Relaxed surfaces of Sr3Ni4Cu2P6 (Immm)

Miller indices refer to the conventional cell with roughly a = 3.9 Å, b = 10.8 Å, c = 11.9 Å. A slab's termination, or an adsorbate's site, needn't be the most stable one. Unless it was free, the lattice is the bulk crystal's, which may come from another functional.

A (011) slab (4 Cu, 8 Ni, 12 P and 6 Sr atoms), relaxed in RPBE with the first 15 atoms held:
30
Lattice="4.0088 0 0 2.0044 8.0898 0 0 0 30.154" pbc="T T F"
Ni 2.004 4.29 6.894
P 4.009 3.443 7.08
P 2.004 6.505 7.153
Sr 2.004 0.84 7.317
Ni 4.009 5.617 7.778
Cu 2.004 7.095 9.422
Sr 2.004 3.801 9.843
P 4.009 1.316 9.871
P 4.009 6.233 10.378
Ni 2.004 0.485 10.622
Ni 4.009 2.276 11.944
P 4.009 4.619 12.188
P 2.004 1.445 12.695
Sr 2.004 7.059 12.74
Cu 2.004 3.746 13.167
Ni 4.009 5.105 14.484
P 4.009 7.282 15.212
Sr 4.009 1.829 15.294
P 2.004 4.491 15.397
Ni 2.004 6.658 16.149
Cu 4.009 7.978 17.468
Sr 4.009 4.68 17.813
P 2.004 2.204 17.998
P 2.004 7.127 18.465
Ni 4.009 1.36 18.651
Ni 2.004 3.13 20.113
P 2.004 5.606 20.299
P 4.009 2.259 20.794
Cu 4.009 4.589 20.81
Sr 4.009 8.025 20.763

A (011) slab with H added as an adsorbate (8 Cu, 1 H, 16 Ni, 24 P and 12 Sr atoms), relaxed in RPBE with the first 30 atoms held:
61
Lattice="8.0176 0 0 2.0044 8.0898 0 0 0 30.154" pbc="T T F"
Ni 2.004 4.29 6.894
Ni 6.013 4.29 6.894
P 4.009 3.443 7.08
P 8.018 3.443 7.08
P 2.004 6.505 7.153
P 6.013 6.505 7.153
Sr 2.004 0.84 7.317
Sr 6.013 0.84 7.317
Ni 4.009 5.617 7.778
Ni 8.018 5.617 7.778
Cu 2.004 7.095 9.422
Cu 6.013 7.095 9.422
Sr 2.004 3.801 9.843
Sr 6.013 3.801 9.843
P 4.009 1.316 9.871
P 8.018 1.316 9.871
P 4.009 6.233 10.378
P 8.018 6.233 10.378
Ni 2.004 0.485 10.622
Ni 6.013 0.485 10.622
Ni 4.009 2.276 11.944
Ni 8.018 2.276 11.944
P 4.009 4.619 12.188
P 8.018 4.619 12.188
P 2.004 1.445 12.695
P 6.013 1.445 12.695
Sr 2.004 7.059 12.74
Sr 6.013 7.059 12.74
Cu 2.004 3.746 13.167
Cu 6.013 3.746 13.167
Ni 4.01 5.141 14.508
Ni 8.019 5.099 14.49
P 4.022 7.322 15.202
P 8.01 7.276 15.181
Sr 8.018 1.829 15.305
Sr 4.012 1.859 15.294
P 2.008 4.452 15.411
P 6.014 4.504 15.41
Ni 2.018 6.637 16.068
Ni 6.008 6.677 16.132
Cu 8.005 7.975 17.42
Cu 4.025 8.051 17.455
P 5.99 2.188 17.946
Sr 3.991 4.691 17.88
Sr 8.036 4.67 17.862
P 2.009 2.244 18.219
P 2.009 7.145 18.319
P 6.017 7.091 18.435
Ni 7.969 1.32 18.617
Ni 4.032 1.291 18.652
Ni 6.032 3.021 20.111
P 6.031 5.428 20.287
Ni 2.038 2.976 20.402
P 4.071 2.065 20.822
P 8.007 2.098 20.779
Sr 3.972 7.805 20.752
Sr 8.081 7.796 20.761
Cu 4.083 4.403 21.018
Cu 7.996 4.423 21.002
P 2.031 5.3 21.558
H 2.029 4.922 22.949

A (011) slab with H added as an adsorbate (8 Cu, 1 H, 16 Ni, 24 P and 12 Sr atoms), relaxed in RPBE with the first 30 atoms held:
61
Lattice="8.0176 0 0 2.0044 8.0898 0 0 0 30.154" pbc="T T F"
Cu 4.009 4.612 6.845
Cu 8.018 4.612 6.845
P 4.009 2.281 6.864
P 8.018 2.281 6.864
Sr 4.009 8.047 6.91
Sr 8.018 8.047 6.91
P 2.004 5.628 7.367
P 6.013 5.628 7.367
Ni 2.004 3.156 7.545
Ni 6.013 3.156 7.545
Ni 4.009 1.388 9.011
Ni 8.018 1.388 9.011
P 2.004 7.155 9.216
P 6.013 7.155 9.216
P 2.004 2.234 9.66
P 6.013 2.234 9.66
Sr 4.009 4.709 9.844
Sr 8.018 4.709 9.844
Cu 4.009 8.027 10.217
Cu 8.018 8.027 10.217
Ni 2.004 6.645 11.538
Ni 6.013 6.645 11.538
P 2.004 4.476 12.256
P 6.013 4.476 12.256
Sr 4.009 1.841 12.352
Sr 8.018 1.841 12.352
P 4.009 7.296 12.449
P 8.018 7.296 12.449
Ni 4.009 5.128 13.167
Ni 8.018 5.128 13.167
Cu 2.007 3.777 14.502
Cu 6.013 3.784 14.511
Sr 2.003 7.084 14.891
Sr 6.014 7.082 14.903
P 2.006 1.478 14.954
P 6.014 1.478 14.959
P 4.008 4.636 15.475
P 8.02 4.637 15.474
Ni 4.007 2.271 15.762
Ni 8.02 2.277 15.754
Ni 1.999 0.516 17.04
Ni 6.019 0.506 17.043
P 4.004 6.22 17.166
P 8.021 6.215 17.169
P 4.011 1.278 17.828
P 8.016 1.32 17.833
Sr 2.009 3.8 17.879
Sr 6.01 3.814 17.894
Cu 6.012 7.034 18.227
Cu 2.002 7.102 18.203
Sr 2.037 0.693 20.34
Sr 5.988 0.677 20.337
Ni 4.023 5.379 20.311
Ni 8.016 5.374 20.261
P 2.011 6.266 20.428
P 6.02 6.289 20.512
P 8.02 3.182 20.75
P 4.017 3.19 20.783
Ni 2.007 4.014 20.892
Ni 6.021 4.027 20.88
H 1.996 7.264 21.534

A (011) slab with H added as an adsorbate (8 Cu, 1 H, 16 Ni, 24 P and 12 Sr atoms), relaxed in RPBE with the first 30 atoms held:
61
Lattice="8.0176 0 0 2.0044 8.0898 0 0 0 30.154" pbc="T T F"
Cu 4.009 4.612 6.845
Cu 8.018 4.612 6.845
P 4.009 2.281 6.864
P 8.018 2.281 6.864
Sr 4.009 8.047 6.91
Sr 8.018 8.047 6.91
P 2.004 5.628 7.367
P 6.013 5.628 7.367
Ni 2.004 3.156 7.545
Ni 6.013 3.156 7.545
Ni 4.009 1.388 9.011
Ni 8.018 1.388 9.011
P 2.004 7.155 9.216
P 6.013 7.155 9.216
P 2.004 2.234 9.66
P 6.013 2.234 9.66
Sr 4.009 4.709 9.844
Sr 8.018 4.709 9.844
Cu 4.009 8.027 10.217
Cu 8.018 8.027 10.217
Ni 2.004 6.645 11.538
Ni 6.013 6.645 11.538
P 2.004 4.476 12.256
P 6.013 4.476 12.256
Sr 4.009 1.841 12.352
Sr 8.018 1.841 12.352
P 4.009 7.296 12.449
P 8.018 7.296 12.449
Ni 4.009 5.128 13.167
Ni 8.018 5.128 13.167
Cu 6.014 3.749 14.487
Cu 2.004 3.765 14.496
P 2.006 1.454 14.919
Sr 6.027 7.049 14.914
Sr 1.988 7.062 14.92
P 6.014 1.451 14.962
P 4.008 4.621 15.455
P 8.018 4.606 15.484
Ni 3.995 2.256 15.732
Ni 8.033 2.268 15.734
Ni 1.998 0.532 16.991
Ni 6.005 0.496 17.039
P 4.005 6.223 17.169
P 8.021 6.212 17.375
P 4.003 1.311 17.822
P 8.008 1.301 17.801
Sr 5.97 3.806 17.827
Sr 2.034 3.811 17.872
Cu 2.025 7.084 18.249
Cu 5.993 7.088 18.219
Ni 8.031 5.614 19.743
Ni 4.017 5.593 20.242
Sr 2.021 0.825 20.33
Sr 6.032 0.813 20.348
P 2.009 6.501 20.542
P 6.036 6.479 20.499
P 4.054 3.415 20.729
P 8.058 3.404 20.688
Ni 6.059 4.277 20.817
Ni 2.038 4.289 20.95
H 8.839 3.772 22.007

A (011) slab (8 Cu, 16 Ni, 24 P and 12 Sr atoms), relaxed in RPBE with the first 30 atoms held:
60
Lattice="8.0176 0 0 2.0044 8.0898 0 0 0 30.154" pbc="T T F"
Ni 2.004 4.29 6.894
Ni 6.013 4.29 6.894
P 4.009 3.443 7.08
P 8.018 3.443 7.08
P 2.004 6.505 7.153
P 6.013 6.505 7.153
Sr 2.004 0.84 7.317
Sr 6.013 0.84 7.317
Ni 4.009 5.617 7.778
Ni 8.018 5.617 7.778
Cu 2.004 7.095 9.422
Cu 6.013 7.095 9.422
Sr 2.004 3.801 9.843
Sr 6.013 3.801 9.843
P 4.009 1.316 9.871
P 8.018 1.316 9.871
P 4.009 6.233 10.378
P 8.018 6.233 10.378
Ni 2.004 0.485 10.622
Ni 6.013 0.485 10.622
Ni 4.009 2.276 11.944
Ni 8.018 2.276 11.944
P 4.009 4.619 12.188
P 8.018 4.619 12.188
P 2.004 1.445 12.695
P 6.013 1.445 12.695
Sr 2.004 7.059 12.74
Sr 6.013 7.059 12.74
Cu 2.004 3.746 13.167
Cu 6.013 3.746 13.167
Ni 4.01 5.117 14.483
Ni 8.016 5.117 14.484
P 4.01 7.295 15.207
P 8.016 7.295 15.209
Sr 4.008 1.842 15.294
Sr 8.018 1.844 15.295
P 2.004 4.511 15.392
P 6.013 4.502 15.394
Ni 2.004 6.676 16.147
Ni 6.012 6.667 16.143
Cu 4.011 7.997 17.459
Cu 8.017 8.002 17.46
Sr 4.008 4.7 17.813
Sr 8.017 4.7 17.815
P 2.007 2.221 17.99
P 6.01 2.225 18.003
P 6.014 7.144 18.455
P 2.006 7.156 18.458
Ni 4.008 1.372 18.644
Ni 8.018 1.385 18.647
Ni 2.001 3.153 20.103
Ni 6.012 3.155 20.119
P 2.003 5.63 20.29
P 6.012 5.632 20.305
P 4.007 2.283 20.78
P 8.017 2.284 20.785
Cu 4.006 4.612 20.801
Cu 8.017 4.614 20.803
Sr 4.008 8.047 20.755
Sr 8.018 8.047 20.755

A (011) slab with S added as an adsorbate (8 Cu, 16 Ni, 24 P, 1 S and 12 Sr atoms), relaxed in RPBE with the first 30 atoms held:
61
Lattice="8.0176 0 0 2.0044 8.0898 0 0 0 30.154" pbc="T T F"
Cu 4.009 4.612 6.845
Cu 8.018 4.612 6.845
P 4.009 2.281 6.864
P 8.018 2.281 6.864
Sr 4.009 8.047 6.91
Sr 8.018 8.047 6.91
P 2.004 5.628 7.367
P 6.013 5.628 7.367
Ni 2.004 3.156 7.545
Ni 6.013 3.156 7.545
Ni 4.009 1.388 9.011
Ni 8.018 1.388 9.011
P 2.004 7.155 9.216
P 6.013 7.155 9.216
P 2.004 2.234 9.66
P 6.013 2.234 9.66
Sr 4.009 4.709 9.844
Sr 8.018 4.709 9.844
Cu 4.009 8.027 10.217
Cu 8.018 8.027 10.217
Ni 2.004 6.645 11.538
Ni 6.013 6.645 11.538
P 2.004 4.476 12.256
P 6.013 4.476 12.256
Sr 4.009 1.841 12.352
Sr 8.018 1.841 12.352
P 4.009 7.296 12.449
P 8.018 7.296 12.449
Ni 4.009 5.128 13.167
Ni 8.018 5.128 13.167
Cu 2.006 3.746 14.476
Cu 6.015 3.751 14.484
P 2.003 1.444 14.938
P 6.016 1.443 14.94
Sr 2.004 7.053 14.923
Sr 6.015 7.052 14.931
P 4.009 4.617 15.467
P 8.021 4.615 15.469
Ni 4.006 2.256 15.707
Ni 8.021 2.255 15.722
Ni 2.001 0.535 17.037
Ni 6.019 0.527 17.044
P 4.005 6.226 17.297
P 8.025 6.226 17.297
P 4.012 1.317 17.792
P 8.017 1.341 17.815
Sr 2.011 3.779 17.767
Sr 6.009 3.791 17.789
Cu 2.005 7.141 18.243
Cu 6.015 7.108 18.226
Ni 4.01 5.6 19.8
Ni 8.022 5.62 19.764
Sr 2.022 0.865 20.456
Sr 5.998 0.871 20.453
P 4.023 3.434 20.537
P 8.005 3.473 20.501
P 2.009 6.417 20.461
P 6.014 6.499 20.474
Ni 2.004 4.251 20.692
Ni 6.016 4.308 20.728
S 2 7.692 22.148

A (011) slab with S added as an adsorbate (8 Cu, 16 Ni, 24 P, 1 S and 12 Sr atoms), relaxed in RPBE with the first 30 atoms held:
61
Lattice="8.0176 0 0 2.0044 8.0898 0 0 0 30.154" pbc="T T F"
Ni 2.004 4.29 6.894
Ni 6.013 4.29 6.894
P 4.009 3.443 7.08
P 8.018 3.443 7.08
P 2.004 6.505 7.153
P 6.013 6.505 7.153
Sr 2.004 0.84 7.317
Sr 6.013 0.84 7.317
Ni 4.009 5.617 7.778
Ni 8.018 5.617 7.778
Cu 2.004 7.095 9.422
Cu 6.013 7.095 9.422
Sr 2.004 3.801 9.843
Sr 6.013 3.801 9.843
P 4.009 1.316 9.871
P 8.018 1.316 9.871
P 4.009 6.233 10.378
P 8.018 6.233 10.378
Ni 2.004 0.485 10.622
Ni 6.013 0.485 10.622
Ni 4.009 2.276 11.944
Ni 8.018 2.276 11.944
P 4.009 4.619 12.188
P 8.018 4.619 12.188
P 2.004 1.445 12.695
P 6.013 1.445 12.695
Sr 2.004 7.059 12.74
Sr 6.013 7.059 12.74
Cu 2.004 3.746 13.167
Cu 6.013 3.746 13.167
Ni 4.004 5.109 14.474
Ni 8.02 5.1 14.486
P 4.01 7.281 15.217
P 8.014 7.279 15.215
Sr 4.008 1.822 15.321
Sr 8.016 1.82 15.292
P 2.006 4.474 15.395
P 6.009 4.51 15.391
Ni 2 6.644 16.139
Ni 6.015 6.681 16.158
Cu 4.009 7.972 17.483
Cu 8.018 7.954 17.491
Sr 4.014 4.704 17.775
Sr 8.006 4.673 17.792
P 5.999 2.186 17.94
P 2.006 2.192 17.956
P 2.006 7.116 18.446
P 6.011 7.161 18.504
Ni 8.009 1.344 18.647
Ni 4.003 1.439 18.816
Ni 5.989 3.092 20.032
Ni 2.018 3.102 20.055
P 1.99 5.568 20.249
P 6.017 5.551 20.231
P 8.011 2.224 20.764
Cu 8.01 4.53 20.785
Cu 4.006 4.631 20.808
P 4.005 2.344 20.884
Sr 4 7.977 20.883
Sr 8.015 7.957 20.882
S 4.009 1.124 22.624

A (011) slab (4 Cu, 8 Ni, 12 P and 6 Sr atoms), relaxed in r2SCAN with the first 10 atoms held:
30
Lattice="3.938 0 0 1.969 7.9697 0 0 0 29.9563" pbc="T T F"
Ni 3.938 2.187 13.153
P 3.938 4.477 13.371
P 1.969 1.349 13.871
Sr 1.969 6.882 13.956
Cu 1.969 3.613 14.332
Ni 3.938 4.937 15.624
P 3.938 7.057 16.388
Sr 3.938 1.7 16.461
P 1.969 4.312 16.533
Ni 1.969 6.433 17.297
Ni 1.969 4.175 8.193
P 3.938 3.343 8.352
P 1.969 6.347 8.455
Sr 1.969 0.764 8.563
Ni 3.938 5.462 9.097
Cu 1.969 6.904 10.694
P 3.939 1.202 11.113
Sr 1.969 3.64 11.066
P 3.938 6.03 11.589
Ni 1.97 0.395 11.841
Cu 3.938 7.715 18.612
Sr 3.938 4.467 18.92
P 1.969 2.024 19.126
P 1.969 6.881 19.576
Ni 3.938 1.181 19.756
Ni 1.969 2.957 21.199
P 1.969 5.374 21.379
P 3.938 2.088 21.859
Cu 3.938 4.376 21.851
Sr 3.938 7.761 21.866

A (011) slab (4 Cu, 8 Ni, 12 P and 6 Sr atoms), relaxed in r2SCAN:
30
Lattice="3.938 0 0 1.969 7.9697 0 0 0 29.9393" pbc="T T F"
P 3.938 4.169 8.216
Sr 1.969 6.511 8.199
Ni 3.938 1.884 8.315
P 1.969 0.911 8.664
Cu 1.969 3.297 8.817
Ni 3.938 5.173 10.335
P 3.938 7.392 10.497
P 1.969 4.435 11.038
Sr 3.938 1.93 11.107
Ni 1.969 6.644 11.437
Cu 3.938 7.95 12.781
P 1.969 2.2 13.515
Sr 3.938 4.734 13.702
P 1.969 7.227 13.708
Ni 3.938 1.464 14.304
Ni 1.969 2.786 15.635
P 1.969 4.993 16.231
Sr 3.938 7.486 16.237
P 3.938 2.05 16.425
Cu 3.938 4.27 17.158
Ni 1.969 5.576 18.503
Sr 1.969 2.32 18.833
P 1.969 7.785 18.902
P 3.938 4.828 19.442
Ni 3.938 7.047 19.604
Cu 3.938 0.953 21.122
P 3.938 3.339 21.276
Ni 1.969 2.366 21.625
P 1.969 0.082 21.724
Sr 1.969 5.709 21.74

A (130) slab (8 Cu, 16 Ni, 24 P and 12 Sr atoms), relaxed in r2SCAN with the first 30 atoms held:
60
Lattice="9.9201 0 0 2.8345 9.5066 0 0 0 24.9251" pbc="T T F"
Cu 5.356 3.992 10.337
Ni 7.966 0.849 10.576
Ni 3.09 7.391 10.576
P 3.489 2.601 10.696
Sr 10.305 3.006 11.144
Sr 8.065 6.011 11.144
P 11.336 5.965 11.082
Sr 5.825 9.016 11.144
P 8.956 9.159 11.082
P 7.174 2.863 11.206
P 4.794 6.057 11.206
P 12.64 9.421 11.592
Ni 5.329 1.666 11.712
Ni 3.12 4.631 11.712
Cu 10.774 8.03 11.951
Cu 3.011 2.244 12.974
Ni 10.665 5.644 13.213
Ni 8.456 8.608 13.213
P 1.144 0.853 13.333
P 8.991 4.217 13.719
P 6.611 7.411 13.719
P 4.829 1.115 13.843
Sr 7.96 1.258 13.781
P 2.449 4.309 13.843
Sr 5.72 4.263 13.781
Sr 3.48 7.268 13.781
P 10.295 7.674 14.229
Ni 10.695 2.883 14.35
Ni 5.819 9.425 14.35
Cu 8.429 6.282 14.588
Cu 7.757 5.781 8.115
P 5.954 4.438 8.18
P 8.367 1.334 8.417
Ni 10.183 2.574 8.357
P 3.669 7.637 8.417
Ni 5.376 9.023 8.357
Sr 5.331 1.399 8.47
Sr 2.864 4.709 8.47
P 9.656 4.672 8.49
P 7.236 7.918 8.49
Sr 10.431 7.775 8.561
P 2.226 1.659 8.765
Ni 7.811 3.409 8.99
Ni 5.499 6.511 8.99
Cu 0.309 0.231 9.218
Cu 0.721 0.537 15.707
Ni 8.286 3.763 15.935
Ni 5.974 6.865 15.935
P 11.559 8.615 16.16
P 6.548 2.356 16.435
Sr 3.354 2.5 16.365
P 4.129 5.602 16.435
P 10.116 2.638 16.508
Sr 10.921 5.566 16.455
P 5.418 8.941 16.508
Sr 8.454 8.875 16.455
Ni 8.408 1.252 16.568
Ni 3.602 7.7 16.568
P 7.83 5.836 16.745
Cu 6.028 4.493 16.81

A (010) slab (8 Cu, 16 Ni, 24 P and 12 Sr atoms), relaxed in r2SCAN:
60
Lattice="7.876 0 0 0 11.8567 0 0 0 26.0529" pbc="T T F"
Sr 0 3.793 7.98
Sr 0 8.064 7.98
Sr 3.938 0 8.095
P 1.91 5.928 9.014
P 5.966 5.928 9.014
P 2.002 2.009 9.342
P 5.874 2.009 9.342
P 2.002 9.847 9.342
P 5.874 9.847 9.342
Cu 3.938 5.928 10.113
Ni 2.022 4.06 10.296
Ni 5.854 4.06 10.296
Ni 2.022 7.797 10.296
Ni 5.854 7.797 10.296
Ni 0 1.821 10.412
Cu 0 5.928 10.357
Ni 0 10.036 10.412
Cu 1.94 0 10.54
Cu 5.936 0 10.54
Ni 3.938 1.917 10.529
Ni 3.938 9.939 10.529
P 0 3.869 11.32
P 0 7.988 11.32
P 3.938 3.957 11.448
P 3.938 7.9 11.448
P 0 0 11.836
P 3.938 0 11.818
Sr 1.95 2.122 13.026
Sr 5.926 2.122 13.026
Sr 1.964 5.928 13.026
Sr 5.912 5.928 13.026
Sr 1.95 9.735 13.026
Sr 5.926 9.735 13.026
P 0 0 14.217
P 3.938 0 14.235
P 3.938 3.957 14.605
P 3.938 7.9 14.605
P 0 3.869 14.733
P 0 7.988 14.733
Cu 1.94 0 15.513
Cu 5.936 0 15.513
Ni 3.938 1.917 15.524
Ni 3.938 9.939 15.524
Ni 0 1.821 15.641
Ni 0 10.036 15.641
Cu 0 5.928 15.696
Ni 2.022 4.06 15.757
Ni 5.854 4.06 15.757
Ni 2.022 7.797 15.757
Ni 5.854 7.797 15.757
Cu 3.938 5.928 15.94
P 2.002 2.009 16.711
P 5.874 2.009 16.711
P 2.002 9.847 16.711
P 5.874 9.847 16.711
P 1.91 5.928 17.039
P 5.966 5.928 17.039
Sr 3.938 0 17.958
Sr 0 3.793 18.073
Sr 0 8.064 18.073

A (012) slab (8 Cu, 16 Ni, 24 P and 12 Sr atoms), relaxed in r2SCAN with the first 25 atoms held:
60
Lattice="3.938 0 0 0 24.3827 0 0 0 26.9859" pbc="T T F"
P 1.969 5.256 11.462
Sr 1.969 13.303 11.489
P 1.969 21.35 11.516
Ni 1.969 16.636 11.749
Ni 0 4.23 11.868
P 0 0.087 12.059
Sr 0 7.588 12.174
P 0 15.75 12.406
Cu 1.969 23.34 12.687
Cu 0 10.802 12.88
P 1.969 18.393 13.161
Sr 1.969 2.172 13.394
P 1.969 9.673 13.509
Ni 1.969 5.529 13.699
Ni 0 17.507 13.818
P 0 4.504 14.106
P 0 12.793 14.052
Sr 0 20.84 14.079
Ni 0 24.173 14.339
Ni 1.969 11.768 14.458
P 1.969 7.624 14.649
Sr 1.969 15.125 14.764
P 1.969 23.287 14.996
Cu 0 6.495 15.277
Cu 1.969 18.339 15.47
P 1.969 3.184 8.033
Cu 0 19.98 8.143
P 1.969 18.945 8.388
Ni 0 2.615 8.808
Sr 0 5.655 8.887
P 0 22.154 8.913
Ni 1.969 21.125 9.258
Sr 1.969 0.073 9.404
P 1.969 17.019 9.43
P 1.969 8.211 9.513
Ni 0 9.052 9.631
Cu 0 16.257 10.163
Cu 1.969 3.247 10.35
P 0 11.021 10.594
P 0 2.126 10.941
Ni 1.969 9.996 10.872
Sr 0 19.095 10.919
Ni 0 22.407 11.17
Ni 1.969 0.741 16.067
P 0 17.261 16.144
P 0 1.539 16.176
Sr 0 9.676 16.156
Ni 0 12.977 16.325
P 1.969 20.399 16.496
Sr 1.969 4.112 16.676
P 1.969 11.979 16.718
Ni 1.969 7.136 16.794
Ni 0 19.456 17.089
P 0 15.24 17.351
Sr 0 22.74 17.403
Cu 1.969 14.126 17.471
P 0 6.6 17.578
Sr 1.969 17.332 18.574
Ni 1.969 20.293 18.623
P 0 19.799 19.323
